Relaxed structures: I-42d CuGaTe2(110) on F-43m InP(110)

1 cell of CuGaTe2(110) on 2 of InP(110), with [1-11] along [1-1-2]; the film is strained by −1.7% and −1.9% in the plane and +1.4% along its normal. The learned potential PET-MAD placed the film on the substrate, for up to three pairs of terminations. DFT then relaxed up to 6 Å on each side of the interface, with the rest of the substrate held and the rest of the film rigid, and the same atoms of each slab alone.

The interface (11 Cu, 11 Ga, 22 In, 22 P and 22 Te atoms), relaxed in r2SCAN+rVV10:
88
Lattice="4.162 5.886 0 -4.162 5.886 0 0 0 60.48" pbc="T T F"
P -2.083 4.235 7.724
P 2.079 4.235 7.724
In -0.003 5.468 8.385
In -0.003 11.354 8.385
In -2.079 8.816 9.944
In 2.084 8.816 9.944
P 0.002 1.466 10.044
P 0.002 7.352 10.044
P -2.08 4.383 12.078
P 2.082 4.383 12.078
In 0.002 5.865 12.138
In 0.002 11.752 12.138
P 0 1.472 14.184
In -2.081 2.943 14.184
In 2.081 2.943 14.184
P 0 7.358 14.184
In 0 0 16.265
P -2.081 4.415 16.265
P 2.081 4.415 16.265
In 0 5.886 16.265
P 0 1.472 18.346
In -2.081 2.943 18.346
In 2.081 2.943 18.346
P 0 7.358 18.346
In 0 0 20.427
P -2.081 4.415 20.427
P 2.081 4.415 20.427
In 0 5.886 20.427
P 0 1.472 22.508
In -2.081 2.943 22.508
In 2.081 2.943 22.508
P 0 7.358 22.508
P -2.082 4.404 24.594
P 2.078 4.403 24.606
In -0.005 5.875 24.573
In 0.001 11.761 24.574
P -0.02 1.471 26.648
P 0.014 7.357 26.64
In -2.086 2.97 26.712
In -2.081 8.793 26.68
In 0.064 11.655 28.622
In -0.077 5.83 28.659
P -2.071 4.322 28.849
P 2.064 4.407 28.776
Ga 2.159 3.125 30.734
Cu -2.135 3.159 30.736
Te -0.056 1.65 30.888
Te 0.053 7.456 30.953
Te -2.028 4.494 32.934
Ga 0.003 0.097 33.035
Te 2.02 4.506 32.996
Cu -0.014 6.016 33.034
Ga -2.088 3.068 35.138
Cu 2.081 3.093 35.119
Te -0.058 7.455 35.113
Te 0.053 1.573 35.199
Te 2.132 4.506 37.245
Cu -0.001 0.135 37.291
Te -2.135 4.505 37.336
Ga -0.001 6.007 37.292
Te -0.053 1.562 39.399
Cu -2.082 3.077 39.443
Ga 2.08 3.065 39.444
Te 0.049 7.45 39.49
Ga -0.001 0.121 41.598
Te -2.03 4.506 41.551
Te 2.028 4.505 41.642
Cu -0.001 6.021 41.597
Ga -2.082 3.065 43.75
Cu 2.08 3.077 43.749
Te -0.053 7.448 43.705
Te 0.049 1.564 43.796
Cu -0.001 0.135 45.903
Te -2.135 4.505 45.948
Te 2.132 4.506 45.857
Ga -0.001 6.007 45.904
Te -0.045 1.534 48.013
Cu -2.073 3.061 48.042
Ga 2.061 3.076 48.051
Te 0.032 7.45 48.13
Te -1.939 4.521 50.13
Te 1.995 4.54 50.218
Ga -4.122 5.94 50.204
Cu 0.03 6.242 50.421
Cu -2.01 8.446 51.726
Ga 1.946 8.41 51.767
Te 0.017 1.393 52.447
Te -0.064 7.301 52.763

The strained slab of I-42d CuGaTe2(110) alone (11 Cu, 11 Ga and 22 Te atoms), relaxed in r2SCAN+rVV10:
44
Lattice="4.162 5.886 0 -4.162 5.886 0 0 0 35.84" pbc="T T F"
Te 0.072 7.319 6.768
Te -0.018 1.406 7.075
Ga -1.945 8.423 7.752
Cu 2.019 8.459 7.779
Cu -0.033 6.226 9.088
Ga -0.036 0.058 9.316
Te -1.996 4.535 9.298
Te 1.935 4.526 9.39
Te -0.029 7.448 11.379
Te 0.051 1.533 11.507
Ga -2.055 3.07 11.471
Cu 2.077 3.058 11.473
Cu 0.004 0.133 13.613
Te 2.137 4.503 13.567
Ga 0.005 6.004 13.614
Te -2.129 4.502 13.658
Te -0.047 1.559 15.721
Cu -2.077 3.075 15.765
Ga 2.086 3.062 15.766
Te 0.055 7.447 15.812
Ga 0.005 0.118 17.919
Te -2.025 4.503 17.873
Cu 0.005 6.019 17.919
Te 2.033 4.502 17.964
Te -0.047 7.445 20.027
Te 0.055 1.561 20.117
Ga -2.076 3.062 20.072
Cu 2.085 3.075 20.071
Cu 0.004 0.133 22.225
Te 2.137 4.503 22.179
Ga 0.005 6.004 22.226
Te -2.129 4.502 22.27
Te -0.039 1.532 24.334
Cu -2.067 3.058 24.364
Ga 2.067 3.073 24.373
Te 0.038 7.448 24.452
Te -1.934 4.519 26.453
Te 2.001 4.537 26.54
Ga -4.117 5.938 26.526
Cu 0.036 6.239 26.743
Cu -2.004 8.444 28.048
Ga 1.951 8.407 28.089
Te 0.022 1.39 28.769
Te -0.059 7.298 29.085
